Relaxed point defects in Sc2Hf3Ge4 (Pnma)

Each is one defect in a periodic cell, named by the atoms that it adds and removes. Nearby atoms may have rearranged, and its site needn't be the most stable one. Unless it was free, the lattice is the bulk crystal's, which may come from another functional.

One Sc vacancy (Ge32Hf24Sc15, net moment 2 μB), relaxed in r2SCAN:
71
Lattice="-7.123 0 7.1902 0 0 14.3804 0 13.5265 28.7609" pbc="T T T"
Ge -1.456 0.562 3.326
Sc -0.15 1.327 5.904
Ge -5.142 0.576 7.372
Ge -0.472 3.355 8.042
Hf -2.658 1.671 8.34
Ge -1.52 0.565 10.452
Hf -1.361 3.341 10.817
Sc -3.691 1.324 12.073
Sc -0.133 5.436 13.103
Ge -2.362 3.429 13.336
Hf -4.928 3.365 14.394
Ge -5.027 0.574 14.629
Ge -0.445 3.428 15.239
Hf -2.514 1.656 15.502
Hf -2.602 5.102 15.573
Hf -6.182 1.615 16.823
Ge -4.023 3.355 17.119
Ge -1.481 6.187 17.74
Hf -1.361 3.372 17.966
Ge -5.929 3.339 19.034
Sc -3.739 1.328 19.233
Sc -3.725 5.42 19.23
Hf -0.957 8.416 19.161
Sc -0.162 5.416 20.306
Ge -2.362 3.384 20.505
Ge -2.086 7.339 21.326
Hf -4.957 3.373 21.554
Ge -5.02 6.197 21.836
Hf -2.581 5.105 22.757
Sc -3.393 8.106 23.892
Hf -6.128 1.68 23.971
Hf -6.159 5.12 24.001
Ge -1.205 10.162 24.144
Ge -4.015 3.403 24.326
Ge -1.466 6.192 24.92
Ge -5.633 7.354 25.408
Ge -3.069 10.175 26.021
Ge -5.911 3.383 26.223
Sc -3.716 5.452 26.441
Hf -0.963 8.434 26.368
Hf -4.507 8.43 27.568
Ge -2.078 7.336 28.525
Hf -2.188 10.144 28.759
Ge -5.046 6.192 29.006
Ge -4.774 10.119 29.809
Sc -6.972 8.096 30.043
Sc -3.406 8.099 31.095
Sc -3.385 12.156 31.076
Hf -6.168 5.081 31.156
Ge -1.202 10.137 31.308
Hf -5.754 10.143 32.366
Ge -5.652 7.324 32.604
Ge -3.091 10.124 33.203
Hf -0.967 11.852 33.554
Hf -4.532 8.427 34.766
Hf -4.484 11.863 34.772
Ge -6.659 10.176 35.095
Ge -2.079 12.953 35.711
Hf -2.192 10.134 35.963
Ge -4.773 10.145 37
Sc -6.958 8.109 37.221
Sc -7 12.219 37.229
Sc -3.412 12.192 38.27
Hf -5.754 10.152 39.548
Ge -5.668 12.954 39.786
Hf -0.92 11.989 40.749
Hf -4.559 11.848 41.951
Ge -6.666 10.128 42.299
Ge -2.185 12.888 42.924
Sc -6.949 12.163 44.398
Ge -5.565 12.896 46.927

One Hf vacancy (Ge32Hf23Sc16, net moment 1.9 μB), relaxed in r2SCAN:
71
Lattice="-7.123 0 7.1902 0 0 14.3804 0 13.5265 28.7609" pbc="T T T"
Ge -1.442 0.584 3.37
Sc -0.148 1.338 5.941
Ge -5.04 0.471 7.495
Ge -0.469 3.382 8.041
Hf -2.725 1.721 8.348
Ge -1.496 0.596 10.513
Hf -1.366 3.382 10.797
Sc -3.697 1.325 12.103
Sc -0.102 1.35 13.151
Sc -0.102 5.413 13.151
Ge -2.327 3.382 13.364
Hf -4.921 3.382 14.406
Ge -5.027 0.572 14.645
Ge -0.445 3.382 15.238
Hf -2.592 1.674 15.595
Hf -2.592 5.089 15.595
Hf -6.173 1.661 16.799
Ge -4.037 3.382 17.15
Ge -1.442 6.179 17.75
Hf -1.361 3.382 17.993
Ge -5.888 3.382 19.03
Hf -0.977 8.422 19.195
Sc -3.739 1.358 19.278
Sc -3.739 5.405 19.278
Sc -0.148 5.425 20.321
Ge -2.313 3.382 20.542
Ge -2.083 7.32 21.364
Ge -5.04 6.292 21.875
Hf -2.725 5.042 22.728
Hf -6.09 1.697 23.938
Hf -6.09 5.066 23.938
Sc -3.418 8.083 23.885
Ge -1.211 10.145 24.121
Ge -4.01 3.382 24.438
Ge -1.496 6.168 24.894
Ge -5.671 7.318 25.417
Ge -3.095 10.145 26.013
Ge -5.908 3.382 26.247
Hf -0.965 8.405 26.343
Hf -0.965 11.885 26.343
Sc -3.697 5.438 26.484
Hf -4.525 8.423 27.571
Ge -2.085 7.326 28.513
Hf -2.193 10.145 28.762
Ge -5.027 6.191 29.026
Ge -4.762 10.145 29.815
Sc -6.96 8.11 30.04
Sc -3.402 8.091 31.09
Sc -3.402 12.198 31.09
Hf -6.173 5.102 31.179
Ge -1.212 10.145 31.322
Hf -5.761 10.145 32.359
Ge -5.635 7.341 32.605
Ge -3.099 10.145 33.199
Hf -0.977 11.868 33.576
Hf -4.517 8.429 34.765
Hf -4.517 11.861 34.765
Ge -6.667 10.145 35.098
Ge -2.083 12.97 35.744
Hf -2.198 10.145 35.957
Ge -4.774 10.145 37.014
Sc -6.971 8.103 37.231
Sc -6.971 12.186 37.231
Sc -3.418 12.206 38.266
Hf -5.764 10.145 39.556
Ge -5.671 12.972 39.798
Hf -4.525 11.866 41.951
Ge -6.657 10.145 42.302
Ge -2.085 12.964 42.893
Sc -6.96 12.179 44.42
Ge -5.635 12.948 46.986

One Ge vacancy (Ge31Hf24Sc16, net moment 8.7 μB), relaxed in r2SCAN:
71
Lattice="-7.123 0 7.1902 0 0 14.3804 0 13.5265 28.7609" pbc="T T T"
Ge -1.416 0.56 3.339
Sc -0.233 1.39 5.964
Ge -5.053 0.535 7.495
Ge -0.471 3.395 8.041
Hf -2.607 1.66 8.383
Hf -6.128 1.581 9.685
Ge -1.452 0.571 10.518
Hf -1.361 3.381 10.782
Sc -3.637 1.358 12.091
Sc -0.143 1.317 13.096
Sc -0.152 5.43 13.101
Ge -2.326 3.401 13.34
Hf -4.919 3.402 14.381
Ge -5.072 0.578 14.558
Ge -0.441 3.313 15.258
Hf -2.629 1.658 15.569
Hf -2.573 5.091 15.567
Hf -6.138 1.67 16.751
Ge -4.014 3.383 17.133
Ge -1.466 6.184 17.722
Hf -1.363 3.376 17.977
Ge -5.91 3.373 19.02
Sc -3.712 1.31 19.248
Sc -3.717 5.444 19.243
Hf -1.024 8.421 19.15
Sc -0.153 5.43 20.29
Ge -2.375 3.382 20.516
Ge -2.122 7.326 21.311
Hf -4.937 3.356 21.579
Ge -5.042 6.191 21.801
Hf -2.617 5.091 22.761
Sc -3.445 8.073 23.858
Hf -6.155 5.074 23.957
Ge -1.247 10.164 24.082
Ge -4.026 3.37 24.326
Ge -1.48 6.189 24.909
Ge -5.699 7.309 25.392
Ge -3.162 10.169 25.975
Ge -5.905 3.366 26.219
Hf -1.021 8.441 26.324
Hf -1.008 11.867 26.336
Sc -3.721 5.433 26.436
Hf -4.571 8.428 27.539
Ge -2.131 7.331 28.487
Hf -2.252 10.161 28.714
Ge -5.027 6.199 29
Ge -4.821 10.182 29.749
Sc -7.003 8.098 30.015
Sc -3.446 8.107 31.048
Sc -3.456 12.202 31.041
Hf -6.153 5.103 31.163
Ge -1.249 10.139 31.277
Hf -5.789 10.155 32.322
Ge -5.686 7.351 32.577
Ge -3.119 10.174 33.173
Hf -0.908 11.89 33.505
Hf -4.551 8.436 34.728
Hf -4.587 11.854 34.741
Ge -6.706 10.135 35.075
Ge -2.148 12.948 35.661
Hf -2.23 10.157 35.917
Ge -4.815 10.14 36.979
Sc -7.042 12.171 37.15
Sc -7.012 8.064 37.195
Sc -3.45 12.205 38.232
Hf -5.801 10.087 39.519
Hf -4.622 11.913 41.813
Ge -6.699 10.147 42.25
Ge -2.158 12.964 42.864
Sc -7.015 12.226 44.369
Ge -5.683 12.963 46.961
